Relaxed structures from a DFT study of an O vacancy holding one H in amorphous In-Ga-Zn oxide (In:Ga:Zn = 1:1:4)

They can include metastable forms and reference structures, such as a clean host or a free molecule. Learned potentials proposed many of the starting structures, and made any amorphous part.

A periodic cell (Ga12HIn12O83Zn48, charge +1), relaxed in r2SCAN:
156
Lattice="12.5209 0 0 0 12.5209 0 0 0 12.5209" pbc="T T T"
Zn 11.07 11.219 0.017
O 6.011 4.494 0.153
Zn 11.899 8.13 0.159
Zn 7.716 10.659 0.244
Zn 11.234 2.063 0.292
Ga 7.386 7.653 0.323
O 3.11 3.684 0.412
O 8.647 8.992 0.351
O 5.328 1.139 0.614
In 9.89 5.295 0.632
O 5.756 8.415 0.677
Ga 3.688 1.917 0.767
O 8.449 3.806 0.963
In 2.106 9.462 1.012
O 0.422 2.694 1.146
In 1.139 0.523 1.321
O 0.815 5.447 1.253
O 8.204 6.499 1.567
O 12.45 8.591 1.923
In 9.285 0.025 2.019
O 7.464 11.318 2.03
O 10.936 11.271 1.998
Zn 6.299 0.408 2.081
O 10.452 1.78 2.064
In 6.694 4.816 2.105
O 1.937 11.223 2.063
Ga 12.447 4.188 2.239
O 2.88 1.382 2.341
O 2.918 8.037 2.268
Zn 1.323 6.917 2.396
O 10.738 4.861 2.541
In 4.945 8.355 2.649
Zn 8.966 2.943 2.709
Ga 11.379 9.755 2.86
O 7.864 1.277 2.976
Zn 8.646 7.69 2.994
O 5.448 6.313 3.131
O 5.134 3.544 3.217
Zn 3.382 11.684 3.257
O 0.433 0.655 3.478
O 5.035 0.235 3.629
O 6.891 8.543 3.568
O 9.725 9.216 3.606
Zn 7.86 10.211 3.555
O 8.067 4.42 3.717
Zn 1.857 2.101 3.766
Zn 11.42 1.772 3.853
O 0.395 3.382 3.856
O 0.604 6.541 4.131
Ga 4.97 2.002 4.163
Zn 4.37 5.083 4.188
Zn 9.804 5.329 4.228
O 4.433 10.032 4.174
O 12.39 10.054 4.382
Ga 0.593 11.726 4.628
Zn 6.671 7.041 4.792
Zn 8.269 0.936 4.885
O 9.87 2.146 4.869
O 8.859 6.98 4.928
Zn 0.4 8.242 4.963
Zn 5.665 11.378 4.973
O 7.602 11.393 5.027
O 2.394 11.673 5.092
O 3.324 2.064 5.22
Zn 7.044 3.998 5.315
In 0.476 4.863 5.338
O 6.411 2.161 5.354
O 2.813 4.905 5.36
Zn 10.033 8.735 5.477
O 5.733 5.475 5.695
Zn 3.159 9.866 5.713
O 10.932 4.926 5.837
O 12.143 12.446 6.028
O 1.945 8.438 6.133
Zn 3.245 0.342 6.399
Zn 9.901 3.315 6.393
Ga 2.779 3.364 6.432
Zn 2.583 6.626 6.429
O 11.506 7.969 6.377
O 5.163 0.002 6.664
O 0.928 3.105 6.772
O 8.23 4.409 6.78
Zn 8.377 6.328 6.752
O 8.209 0.618 6.903
Zn 8.135 11.125 6.902
Ga 6.467 1.281 7.004
O 6.84 7.581 7.011
O 9.939 10.251 7.064
Zn 0.386 1.29 7.31
O 0.934 5.848 7.271
Ga 5.559 6.267 7.368
Ga 11.482 11.334 7.369
In 11.297 6.228 7.543
O 3.956 7.01 7.663
O 3.538 10.426 7.66
Zn 0.735 8.441 7.795
O 2.198 0.717 7.999
O 0.267 10.311 8.064
O 3.236 3.618 8.171
O 6.731 10.607 8.159
Zn 9.636 0.864 8.274
O 6.354 2.465 8.331
O 9.803 2.751 8.253
O 9.382 6.759 8.326
Zn 5.009 11.503 8.43
O 11.596 0.363 8.529
Zn 7.925 3.557 8.538
Zn 10.159 8.743 8.496
Zn 1.936 11.268 8.466
Zn 3.774 8.707 8.61
Zn 6.881 8.69 8.62
In 1.201 4.32 8.783
Zn 5.055 3.73 8.92
O 6.066 5.414 8.931
O 11.655 4.864 9.117
O 11.798 7.796 9.139
O 2 8.585 9.361
O 9.035 12.164 9.601
O 8.615 9.061 9.652
In 2.927 1.677 9.906
Zn 8.406 6.161 9.859
O 5.302 8.485 9.865
Zn 7.729 10.84 9.864
O 4.361 0.043 9.982
In 10.489 3.495 10.119
O 1.101 2.728 10.224
O 8.523 4.272 10.311
O 1.317 11.542 10.312
Zn 12.353 0.405 10.41
Zn 5.541 6.625 10.44
Zn 0.517 9.688 10.367
Zn 11.866 6.319 10.486
O 4.425 3.044 10.599
O 1.304 5.548 10.62
Zn 2.034 7.275 10.701
O 10.535 1.636 11.003
Ga 8.95 0.684 11.09
O 7.406 1.612 11.2
H 4.135 5.914 11.175
O 7.294 6.819 11.226
Zn 5.802 0.501 11.315
Zn 9.65 8.7 11.253
O 6.486 11.059 11.343
O 11.336 9.698 11.445
Zn 2.994 11.704 11.353
Zn 5.216 9.519 11.601
Zn 7.439 3.408 11.849
Ga 4.411 4.375 11.866
O 10.59 6.896 11.873
O 11.301 4.126 12.002
O 1.187 8.402 11.989
O 2.595 0.972 12.081
In 1.106 4.013 12.118
O 3.575 10.189 12.252
O 12.233 0.238 12.38
O 9.22 12.039 12.489

A periodic cell (Ga12HIn12O83Zn48, charge +1), relaxed in HSE06:
156
Lattice="12.5209 0 0 0 12.5209 0 0 0 12.5209" pbc="T T T"
Zn 11.069 11.223 0.038
O 6.005 4.489 0.161
Zn 11.899 8.144 0.172
Zn 11.244 2.068 0.288
Ga 7.392 7.649 0.31
O 8.643 8.99 0.33
Zn 7.724 10.661 0.25
O 3.111 3.676 0.399
O 5.315 1.131 0.619
In 9.904 5.301 0.636
O 5.768 8.412 0.677
Ga 3.681 1.913 0.766
O 8.457 3.833 0.949
In 2.142 9.466 1.008
O 0.42 2.705 1.137
In 1.146 0.524 1.321
O 0.839 5.444 1.26
O 8.206 6.505 1.558
O 12.42 8.577 1.947
In 9.281 0.03 2.01
O 1.952 11.225 2.035
O 7.471 11.324 2.03
O 10.908 11.264 2.014
Zn 6.291 0.406 2.09
O 10.442 1.78 2.054
In 6.696 4.831 2.097
Ga 12.456 4.195 2.231
O 2.859 1.395 2.33
O 2.929 8.045 2.263
Zn 1.305 6.934 2.407
O 10.753 4.879 2.53
In 4.951 8.338 2.637
Zn 8.942 2.935 2.675
Ga 11.368 9.755 2.873
O 7.872 1.267 2.969
Zn 8.628 7.693 2.994
O 5.45 6.312 3.116
O 5.143 3.54 3.226
Zn 3.374 11.654 3.276
O 0.429 0.646 3.478
O 5.019 0.243 3.628
O 6.876 8.549 3.566
O 9.713 9.216 3.611
Zn 7.853 10.216 3.555
O 8.064 4.411 3.693
Zn 11.416 1.785 3.829
Zn 1.847 2.098 3.768
O 0.39 3.391 3.849
Ga 4.961 2.004 4.171
Zn 4.374 5.079 4.178
Zn 9.801 5.315 4.222
O 0.618 6.548 4.154
O 4.425 10.028 4.183
O 12.383 10.059 4.383
Ga 0.585 11.728 4.637
Zn 6.674 7.053 4.8
Zn 8.273 0.942 4.886
O 9.881 2.128 4.881
O 8.845 6.966 4.914
Zn 0.381 8.245 4.996
Zn 5.653 11.39 4.976
O 7.59 11.396 5.026
O 2.383 11.672 5.1
O 3.317 2.071 5.226
Zn 7.038 3.998 5.294
In 0.468 4.862 5.333
O 2.805 4.907 5.346
O 6.406 2.157 5.352
Zn 10.017 8.725 5.471
O 5.737 5.483 5.682
Zn 3.149 9.863 5.728
O 10.936 4.929 5.837
O 12.156 12.435 6.047
O 1.924 8.444 6.157
Zn 3.24 0.351 6.403
Zn 9.908 3.313 6.392
Ga 2.761 3.378 6.423
Zn 2.568 6.624 6.42
O 11.473 7.96 6.392
O 5.158 0.011 6.671
Zn 8.384 6.309 6.749
O 0.922 3.103 6.764
O 8.228 4.394 6.759
O 8.202 0.621 6.907
Zn 8.134 11.135 6.896
Ga 6.465 1.285 6.999
O 6.854 7.571 7.006
O 9.942 10.262 7.063
Zn 0.392 1.287 7.322
O 0.93 5.829 7.267
Ga 5.557 6.275 7.35
Ga 11.486 11.328 7.379
In 11.31 6.215 7.55
O 3.968 7.046 7.606
O 3.531 10.43 7.674
Zn 0.741 8.44 7.828
O 2.203 0.724 8.015
O 3.224 3.652 8.15
O 0.259 10.307 8.089
O 6.736 10.61 8.161
Zn 9.636 0.867 8.279
O 6.35 2.468 8.32
O 9.806 2.752 8.257
O 9.396 6.738 8.316
Zn 5.008 11.505 8.429
O 11.594 0.354 8.535
Zn 7.928 3.548 8.521
Zn 10.17 8.725 8.468
Zn 1.928 11.275 8.474
Zn 3.765 8.7 8.613
Zn 6.883 8.695 8.608
In 1.21 4.321 8.789
Zn 5.04 3.726 8.902
O 6.039 5.417 8.908
O 11.664 4.844 9.115
O 11.799 7.77 9.138
O 2.005 8.569 9.391
O 8.634 9.05 9.638
O 9.026 12.181 9.611
In 2.932 1.676 9.928
Zn 8.426 6.158 9.861
O 5.305 8.481 9.856
Zn 7.749 10.829 9.856
O 4.362 0.051 9.989
In 10.486 3.495 10.118
O 1.133 2.747 10.229
O 8.528 4.269 10.294
O 1.32 11.538 10.324
Zn 12.35 0.383 10.418
Zn 5.555 6.622 10.422
Zn 0.533 9.687 10.39
Zn 11.865 6.297 10.491
O 4.414 3.055 10.587
O 1.303 5.545 10.627
Zn 2.038 7.27 10.744
O 10.533 1.646 11.005
Ga 8.951 0.692 11.098
O 7.413 1.615 11.223
H 4.133 5.91 11.185
O 7.302 6.815 11.218
Zn 9.665 8.703 11.247
Zn 5.812 0.497 11.325
O 6.504 11.054 11.34
Zn 3.005 11.705 11.351
O 11.346 9.703 11.46
Zn 5.232 9.52 11.596
Zn 7.447 3.423 11.843
Ga 4.414 4.367 11.866
O 10.598 6.893 11.882
O 11.302 4.141 11.99
O 1.195 8.407 12.02
O 2.595 0.969 12.082
In 1.112 4.019 12.121
O 3.584 10.181 12.237
O 12.237 0.238 12.394
O 9.224 12.047 12.492

A periodic cell (Ga12HIn12O83Zn48, net moment 1 μB), relaxed in r2SCAN:
156
Lattice="12.5209 0 0 0 12.5209 0 0 0 12.5209" pbc="T T T"
O 6.016 4.505 0.09
Zn 11.79 8.211 0.146
Zn 11.049 11.241 0.058
Zn 11.233 2.031 0.316
Ga 7.445 7.595 0.288
O 8.609 9.006 0.295
Zn 7.683 10.669 0.26
O 3.125 3.725 0.358
O 5.723 8.2 0.394
O 5.331 1.176 0.633
In 9.888 5.287 0.626
Ga 3.697 1.966 0.794
O 8.455 3.763 0.937
In 2.101 9.525 1.031
O 0.422 2.671 1.135
O 0.773 5.414 1.283
In 4.241 7.069 1.319
In 1.186 0.526 1.369
O 8.239 6.471 1.556
O 12.236 8.551 1.954
O 7.425 11.325 2.039
O 10.922 11.306 2.026
In 9.235 0.009 2.06
Zn 6.245 0.392 2.116
O 10.445 1.749 2.079
In 6.741 4.699 2.052
O 2.033 11.24 2.136
Ga 12.438 4.119 2.245
O 2.659 7.979 2.278
O 2.861 1.495 2.351
Zn 0.977 6.975 2.399
O 10.726 4.777 2.528
Zn 8.996 2.937 2.732
O 5.264 6.104 2.857
Ga 11.265 9.774 2.907
O 7.828 1.299 2.982
Zn 8.61 7.619 3.107
O 5.139 3.447 3.181
O 6.902 8.454 3.443
O 0.425 0.636 3.506
Zn 3.438 11.413 3.464
O 9.633 9.299 3.645
Zn 7.643 10.162 3.581
O 5.015 0.196 3.673
O 8.077 4.434 3.692
Zn 1.845 2.061 3.831
Zn 11.404 1.741 3.871
O 0.378 3.351 3.875
Zn 4.266 4.933 4.089
Ga 4.95 1.947 4.185
Zn 9.883 5.321 4.214
O 0.464 6.562 4.197
Zn 6.072 7.191 4.434
O 12.365 10.057 4.382
O 4.457 10.12 4.578
Ga 0.554 11.726 4.684
Zn 8.242 0.938 4.882
O 9.84 2.152 4.852
O 9.154 6.983 4.911
Zn 0.375 8.274 5.029
O 7.615 11.436 5.024
Zn 5.684 11.436 5.162
O 2.314 11.683 5.216
O 3.312 2.062 5.256
Zn 6.991 4.079 5.252
In 0.464 4.841 5.347
O 2.772 4.895 5.334
O 6.369 2.227 5.388
O 5.642 5.624 5.519
Zn 10.071 8.749 5.452
O 10.948 4.875 5.867
Zn 3.151 9.859 5.922
O 12.091 12.467 6.067
O 1.891 8.45 6.223
Zn 9.833 3.329 6.372
Ga 2.756 3.371 6.445
Zn 2.556 6.632 6.432
Zn 3.224 0.352 6.452
O 11.505 8.048 6.485
Zn 8.328 6.434 6.575
O 8.179 4.485 6.71
O 5.141 0.095 6.775
O 0.918 3.102 6.789
O 8.197 0.657 6.907
Zn 8.154 11.159 6.895
Ga 6.474 1.354 7.039
O 6.838 7.646 6.98
O 9.938 10.305 7.084
Zn 0.367 1.307 7.343
O 0.926 5.843 7.275
Ga 5.574 6.334 7.268
Ga 11.463 11.365 7.433
In 11.283 6.22 7.524
O 3.96 7.037 7.614
O 3.521 10.448 7.822
Zn 0.7 8.45 7.87
O 2.176 0.746 8.056
O 6.737 10.654 8.149
O 9.767 2.793 8.237
O 3.22 3.689 8.164
O 9.367 6.777 8.209
O 0.242 10.341 8.156
Zn 9.606 0.908 8.288
O 6.389 2.516 8.376
Zn 10.165 8.74 8.426
Zn 7.899 3.704 8.496
Zn 1.92 11.3 8.54
Zn 5.022 11.528 8.492
O 11.582 0.404 8.573
Zn 6.892 8.723 8.564
Zn 3.745 8.669 8.666
In 1.206 4.358 8.809
O 6.087 5.401 8.791
Zn 5.033 3.752 8.884
O 11.652 4.875 9.126
O 11.767 7.796 9.18
O 1.98 8.559 9.428
O 8.618 9.078 9.592
O 9.042 12.183 9.608
Zn 8.541 6.202 9.802
O 5.338 8.465 9.813
Zn 7.741 10.85 9.853
O 4.352 0.045 10.038
In 2.905 1.664 9.954
In 10.497 3.481 10.109
O 1.109 2.769 10.248
O 8.555 4.302 10.288
Zn 5.674 6.61 10.346
Zn 0.48 9.72 10.38
O 1.31 11.57 10.379
Zn 12.33 0.396 10.455
Zn 11.861 6.327 10.501
O 4.452 2.988 10.56
O 1.295 5.587 10.657
Zn 2.014 7.32 10.843
H 4.232 5.792 10.909
O 10.546 1.626 11.02
Ga 8.947 0.686 11.109
O 7.412 1.622 11.2
O 7.409 6.768 11.169
Zn 9.615 8.726 11.198
Zn 5.797 0.541 11.334
O 6.484 11.073 11.328
O 11.275 9.757 11.425
Zn 3.014 11.704 11.398
Zn 5.235 9.525 11.514
Zn 7.462 3.438 11.785
Ga 4.425 4.365 11.77
O 10.558 6.902 11.856
O 11.293 4.122 11.997
O 1.101 8.498 12.041
O 2.611 0.977 12.12
In 1.089 4.029 12.129
O 3.572 10.126 12.209
O 12.256 0.226 12.434
O 9.197 12.05 12.513

A periodic cell (Ga12HIn12O83Zn48, net moment 1 μB), relaxed in HSE06:
156
Lattice="12.5209 0 0 0 12.5209 0 0 0 12.5209" pbc="T T T"
O 6.016 4.498 0.098
Zn 11.047 11.243 0.071
Zn 11.786 8.231 0.173
Zn 11.241 2.042 0.311
O 3.132 3.717 0.348
Ga 7.432 7.577 0.274
O 8.58 8.994 0.277
Zn 7.692 10.674 0.264
O 5.698 8.146 0.365
O 5.317 1.166 0.637
In 9.905 5.3 0.634
Ga 3.69 1.961 0.791
O 8.469 3.789 0.926
In 2.219 9.546 1.016
O 0.424 2.68 1.125
O 0.806 5.409 1.294
In 4.215 7.023 1.29
In 1.188 0.528 1.363
O 8.235 6.473 1.548
In 6.75 4.713 2.042
O 12.06 8.409 2.025
O 7.431 11.335 2.036
O 10.895 11.278 2.033
In 9.237 0.006 2.052
Zn 6.243 0.394 2.123
O 10.439 1.742 2.069
O 2.053 11.244 2.107
Ga 12.453 4.124 2.24
O 2.662 7.978 2.248
O 2.84 1.501 2.338
Zn 0.955 6.992 2.41
O 10.746 4.789 2.518
Zn 8.98 2.924 2.701
O 5.25 6.094 2.827
Ga 11.231 9.753 2.923
O 7.842 1.286 2.977
Zn 8.593 7.638 3.099
O 5.15 3.444 3.197
O 6.888 8.47 3.429
O 0.42 0.625 3.501
Zn 3.427 11.425 3.48
Zn 7.641 10.176 3.583
O 5.004 0.211 3.674
O 8.074 4.419 3.669
O 9.598 9.325 3.679
Zn 11.404 1.754 3.847
Zn 1.839 2.049 3.834
O 0.38 3.353 3.869
Zn 4.269 4.927 4.087
Ga 4.949 1.952 4.202
Zn 9.88 5.307 4.205
O 0.553 6.562 4.239
Zn 6.039 7.202 4.392
O 12.375 10.052 4.356
O 4.437 10.128 4.592
Ga 0.541 11.72 4.683
Zn 8.245 0.944 4.886
O 9.853 2.139 4.861
O 9.138 6.964 4.886
O 7.593 11.446 5.03
Zn 0.362 8.277 5.059
Zn 6.988 4.081 5.234
Zn 5.665 11.447 5.168
O 2.3 11.693 5.219
O 3.308 2.067 5.263
In 0.465 4.831 5.347
O 2.775 4.886 5.334
O 6.371 2.223 5.39
O 5.65 5.641 5.499
Zn 10.04 8.72 5.454
O 10.959 4.883 5.863
Zn 3.136 9.867 5.94
O 12.102 12.445 6.081
O 1.867 8.467 6.26
Zn 9.847 3.331 6.369
Ga 2.742 3.377 6.447
Zn 2.534 6.638 6.409
Zn 3.216 0.36 6.459
O 11.474 8.038 6.486
Zn 8.335 6.42 6.57
O 8.182 4.471 6.691
O 5.135 0.105 6.782
O 0.913 3.096 6.779
O 8.194 0.663 6.915
Zn 8.155 11.169 6.89
Ga 6.474 1.354 7.037
O 6.86 7.644 6.981
O 9.94 10.316 7.098
Ga 5.573 6.359 7.243
Zn 0.369 1.301 7.347
O 0.928 5.824 7.278
Ga 11.467 11.355 7.445
In 11.298 6.212 7.528
O 3.966 7.085 7.543
O 3.51 10.453 7.841
Zn 0.71 8.449 7.914
O 2.178 0.754 8.071
O 9.784 2.793 8.239
O 3.209 3.703 8.157
O 9.382 6.756 8.197
O 0.233 10.336 8.188
O 6.743 10.662 8.155
Zn 9.612 0.911 8.291
O 6.383 2.523 8.361
Zn 10.172 8.725 8.41
Zn 7.912 3.68 8.473
Zn 1.907 11.31 8.549
Zn 5.02 11.528 8.49
O 11.585 0.396 8.576
Zn 6.896 8.732 8.555
Zn 3.726 8.66 8.67
In 1.216 4.372 8.822
O 6.057 5.419 8.763
Zn 5.029 3.763 8.87
O 11.663 4.86 9.125
O 11.768 7.769 9.171
O 1.983 8.546 9.483
O 8.634 9.067 9.588
O 9.042 12.201 9.619
Zn 8.546 6.19 9.789
O 5.337 8.462 9.796
Zn 7.767 10.844 9.844
O 4.357 0.066 10.034
In 2.915 1.68 9.959
In 10.497 3.487 10.109
O 1.145 2.798 10.254
O 8.559 4.293 10.265
Zn 5.681 6.611 10.332
Zn 0.495 9.728 10.416
O 1.312 11.571 10.393
Zn 12.327 0.385 10.462
O 4.452 2.999 10.546
Zn 11.858 6.311 10.504
O 1.292 5.596 10.674
H 4.227 5.785 10.916
Zn 2.01 7.328 10.922
O 10.547 1.639 11.019
Ga 8.953 0.694 11.116
O 7.422 1.625 11.22
O 7.416 6.761 11.154
Zn 9.62 8.711 11.204
Zn 5.81 0.537 11.342
O 6.507 11.07 11.321
O 11.278 9.752 11.443
Zn 3.031 11.727 11.375
Zn 5.27 9.512 11.499
Zn 7.477 3.449 11.781
Ga 4.433 4.355 11.77
O 10.564 6.898 11.86
O 11.294 4.135 11.99
O 2.608 0.983 12.115
In 1.099 4.038 12.134
O 1.109 8.536 12.108
O 3.619 10.156 12.178
O 12.256 0.227 12.445
O 9.204 12.059 12.515

A periodic cell (Ga12HIn12O83Zn48, charge -1), relaxed in r2SCAN:
156
Lattice="12.5209 0 0 0 12.5209 0 0 0 12.5209" pbc="T T T"
Zn 11.059 11.21 0.034
O 3.138 3.721 0.245
Zn 11.845 8.154 0.207
Zn 7.649 10.646 0.209
Zn 11.247 2.09 0.259
O 5.927 4.185 0.272
Ga 7.341 7.666 0.29
O 8.621 8.99 0.305
O 5.274 1.05 0.579
In 9.885 5.313 0.601
Ga 3.712 1.992 0.666
O 5.783 8.544 0.724
O 8.494 3.807 0.913
In 2.135 9.491 0.994
O 0.428 2.727 1.125
In 1.185 0.571 1.277
O 0.819 5.475 1.28
O 8.156 6.503 1.541
In 9.252 0.033 1.981
Zn 6.259 0.397 2.046
O 10.445 1.772 2.032
O 12.359 8.549 1.991
O 7.443 11.316 2.003
O 10.893 11.265 2.012
In 6.65 4.805 2.085
O 1.93 11.249 2.059
Ga 12.438 4.201 2.226
O 2.903 1.491 2.287
O 2.877 8.092 2.317
Zn 1.272 6.965 2.42
O 10.727 4.879 2.527
In 4.923 8.368 2.648
Zn 8.952 2.947 2.652
O 7.831 1.287 2.929
Ga 11.329 9.757 2.893
Zn 8.585 7.675 2.981
O 5.411 6.329 3.123
O 5.119 3.561 3.278
Zn 3.368 11.648 3.266
O 0.45 0.673 3.445
Zn 7.832 10.223 3.532
O 5 0.222 3.617
O 6.86 8.558 3.587
O 9.665 9.214 3.606
Zn 1.86 2.14 3.727
O 8.042 4.405 3.676
Zn 11.414 1.762 3.818
O 0.374 3.394 3.85
Ga 4.924 1.99 4.15
Zn 4.34 5.104 4.199
Zn 9.779 5.307 4.215
O 0.602 6.55 4.168
O 4.41 10.032 4.195
O 12.355 10.077 4.4
Ga 0.572 11.753 4.614
O 9.853 2.131 4.828
Zn 6.624 7.072 4.818
Zn 8.229 0.954 4.851
O 8.826 6.956 4.9
Zn 0.354 8.253 5.005
Zn 5.641 11.382 4.978
O 7.579 11.418 5
O 2.367 11.67 5.094
O 3.298 2.066 5.234
O 6.395 2.122 5.324
Zn 6.992 3.982 5.264
In 0.461 4.859 5.359
O 2.792 4.896 5.38
Zn 9.959 8.692 5.462
O 5.71 5.472 5.683
Zn 3.124 9.858 5.736
O 10.914 4.914 5.83
O 12.083 12.516 5.969
O 1.926 8.418 6.134
Zn 3.218 0.345 6.396
Zn 9.89 3.288 6.36
Zn 2.569 6.623 6.425
O 11.426 7.932 6.355
Ga 2.781 3.366 6.476
O 8.225 4.369 6.699
Zn 8.338 6.292 6.729
O 5.134 12.511 6.657
O 0.929 3.126 6.786
O 8.191 0.629 6.89
O 6.81 7.596 6.939
Zn 8.123 11.14 6.877
Ga 6.438 1.278 6.995
O 9.911 10.255 7.025
Zn 0.356 1.314 7.305
O 0.9 5.883 7.28
Ga 11.468 11.333 7.288
Ga 5.555 6.259 7.37
In 11.228 6.216 7.562
O 3.938 6.967 7.676
O 3.512 10.375 7.666
Zn 0.721 8.421 7.842
O 0.322 10.323 7.814
O 2.159 0.715 7.984
O 6.726 10.594 8.113
O 9.807 2.761 8.235
O 3.266 3.64 8.211
Zn 9.622 0.872 8.267
O 6.322 2.487 8.288
O 9.287 6.719 8.332
Zn 1.906 11.248 8.444
Zn 4.99 11.443 8.413
O 11.577 0.328 8.497
Zn 7.903 3.568 8.488
Zn 10.074 8.726 8.455
Zn 6.835 8.664 8.601
Zn 3.701 8.652 8.671
In 1.239 4.437 8.839
O 6.237 5.392 8.832
Zn 5.092 3.774 9.06
O 11.655 4.901 9.141
O 11.716 7.839 9.101
O 1.923 8.522 9.417
O 8.568 9.053 9.636
O 9.031 12.141 9.572
Zn 8.061 6.097 9.769
O 5.3 8.461 9.805
Zn 7.692 10.837 9.84
In 2.921 1.695 9.861
O 4.301 12.494 9.926
In 10.463 3.536 10.117
O 1.144 2.818 10.211
O 8.482 4.246 10.298
O 1.252 11.488 10.282
Zn 12.282 0.326 10.4
Zn 0.543 9.613 10.45
Zn 11.93 6.421 10.483
O 4.569 2.748 10.635
O 1.278 5.691 10.65
Zn 5.18 6.565 10.66
O 10.539 1.632 10.957
Zn 2.342 7.331 10.957
Ga 8.956 0.664 11.065
Zn 5.734 0.578 11.229
O 7.414 1.578 11.18
O 7.089 6.786 11.25
Zn 9.632 8.673 11.214
O 6.444 11.053 11.298
Zn 2.965 11.719 11.302
O 11.298 9.704 11.44
Zn 5.163 9.48 11.541
Ga 4.479 4.419 11.646
H 3.784 7.439 11.611
Zn 7.418 3.374 11.847
O 10.594 6.912 11.873
O 11.297 4.114 12.004
O 1.118 8.443 12.046
O 2.562 0.973 12.056
In 1.143 4.091 12.104
O 3.575 10.245 12.246
O 12.22 0.233 12.383
O 9.206 12.018 12.465

A periodic cell (Ga12HIn12O83Zn48, charge -1), relaxed in HSE06:
156
Lattice="12.5209 0 0 0 12.5209 0 0 0 12.5209" pbc="T T T"
Zn 11.062 11.216 0.05
O 3.143 3.726 0.244
Zn 11.839 8.184 0.218
Zn 7.667 10.647 0.213
Zn 11.257 2.1 0.254
O 5.931 4.185 0.288
Ga 7.351 7.662 0.283
O 8.622 8.986 0.29
O 5.265 1.051 0.583
In 9.907 5.321 0.606
Ga 3.711 2 0.663
O 5.792 8.531 0.726
O 8.513 3.831 0.892
In 2.236 9.506 0.962
O 0.428 2.737 1.116
In 1.199 0.573 1.269
O 0.842 5.472 1.286
O 8.159 6.508 1.539
In 9.252 0.031 1.975
O 10.437 1.766 2.019
O 12.237 8.452 2.045
O 1.953 11.247 2.021
O 10.867 11.246 2.024
O 7.449 11.323 2
Zn 6.253 0.396 2.052
In 6.653 4.82 2.079
Ga 12.45 4.208 2.22
O 2.885 1.507 2.271
O 2.885 8.107 2.307
Zn 1.232 6.995 2.423
O 10.744 4.888 2.519
Zn 8.933 2.937 2.609
In 4.927 8.34 2.636
O 7.842 1.274 2.92
Ga 11.297 9.741 2.906
Zn 8.569 7.682 2.984
O 5.409 6.32 3.106
O 5.129 3.552 3.291
Zn 3.358 11.616 3.284
O 0.449 0.658 3.441
Zn 7.811 10.228 3.533
O 4.983 0.228 3.612
O 8.04 4.391 3.649
O 6.838 8.559 3.584
O 9.632 9.227 3.626
Zn 1.853 2.13 3.727
Zn 11.414 1.772 3.791
O 0.373 3.397 3.841
Ga 4.917 1.986 4.16
Zn 4.343 5.095 4.191
Zn 9.774 5.292 4.207
O 0.653 6.548 4.201
O 4.4 10.024 4.209
O 12.355 10.07 4.385
Ga 0.561 11.745 4.614
Zn 8.234 0.956 4.85
O 9.871 2.104 4.842
Zn 6.627 7.084 4.828
O 8.81 6.939 4.887
Zn 0.339 8.247 5.033
Zn 5.624 11.392 4.981
O 7.56 11.42 5
O 2.353 11.664 5.099
O 3.294 2.068 5.238
Zn 6.984 3.978 5.237
O 6.393 2.113 5.321
In 0.458 4.85 5.354
O 2.793 4.891 5.376
Zn 9.938 8.677 5.462
O 5.716 5.482 5.669
O 10.92 4.914 5.827
Zn 3.112 9.854 5.753
O 12.098 12.489 5.987
O 1.903 8.426 6.17
Zn 3.211 0.348 6.396
Zn 9.899 3.283 6.356
Zn 2.549 6.619 6.418
O 11.395 7.917 6.36
Ga 2.764 3.372 6.47
O 8.225 4.348 6.668
Zn 8.338 6.268 6.725
O 5.128 12.517 6.66
O 0.923 3.115 6.765
O 8.186 0.626 6.892
O 6.819 7.59 6.936
Zn 8.119 11.143 6.869
Ga 6.44 1.275 6.988
O 9.912 10.261 7.027
Zn 0.362 1.306 7.308
O 0.897 5.854 7.281
Ga 11.465 11.328 7.305
Ga 5.555 6.264 7.355
In 11.237 6.198 7.564
O 3.945 6.982 7.638
O 3.503 10.379 7.682
Zn 0.718 8.423 7.877
O 0.295 10.319 7.881
O 2.167 0.722 7.995
O 6.726 10.597 8.116
O 9.808 2.764 8.237
O 3.252 3.654 8.197
Zn 9.621 0.879 8.267
O 6.319 2.476 8.281
O 9.295 6.692 8.318
Zn 10.082 8.701 8.431
Zn 4.987 11.448 8.41
O 11.575 0.329 8.498
Zn 7.901 3.56 8.464
Zn 1.896 11.259 8.453
Zn 6.833 8.668 8.597
Zn 3.687 8.64 8.67
In 1.243 4.44 8.85
O 6.25 5.375 8.789
Zn 5.09 3.777 9.034
O 11.66 4.879 9.138
O 11.711 7.8 9.091
O 1.922 8.525 9.447
O 8.585 9.043 9.619
O 9.03 12.161 9.581
Zn 8.052 6.077 9.758
O 5.294 8.454 9.797
Zn 7.722 10.829 9.825
O 4.315 0.002 9.924
In 2.938 1.717 9.866
In 10.452 3.539 10.117
O 1.174 2.835 10.214
O 8.478 4.232 10.281
O 1.262 11.505 10.296
Zn 12.286 0.332 10.405
Zn 11.917 6.393 10.486
Zn 0.556 9.638 10.474
O 4.555 2.795 10.623
O 1.277 5.686 10.661
Zn 5.18 6.583 10.685
O 10.541 1.642 10.958
Zn 2.32 7.336 10.991
Ga 8.961 0.671 11.072
Zn 5.755 0.552 11.249
O 7.422 1.573 11.207
O 7.106 6.803 11.237
Zn 9.641 8.666 11.207
O 6.475 11.046 11.289
Zn 2.98 11.75 11.287
O 11.3 9.712 11.445
Zn 5.193 9.479 11.532
Ga 4.483 4.44 11.659
H 3.762 7.509 11.664
Zn 7.419 3.38 11.846
O 10.602 6.909 11.881
O 11.299 4.127 11.99
O 2.564 0.991 12.051
In 1.155 4.096 12.111
O 1.121 8.489 12.092
O 3.626 10.289 12.225
O 12.227 0.236 12.394
O 9.216 12.028 12.469
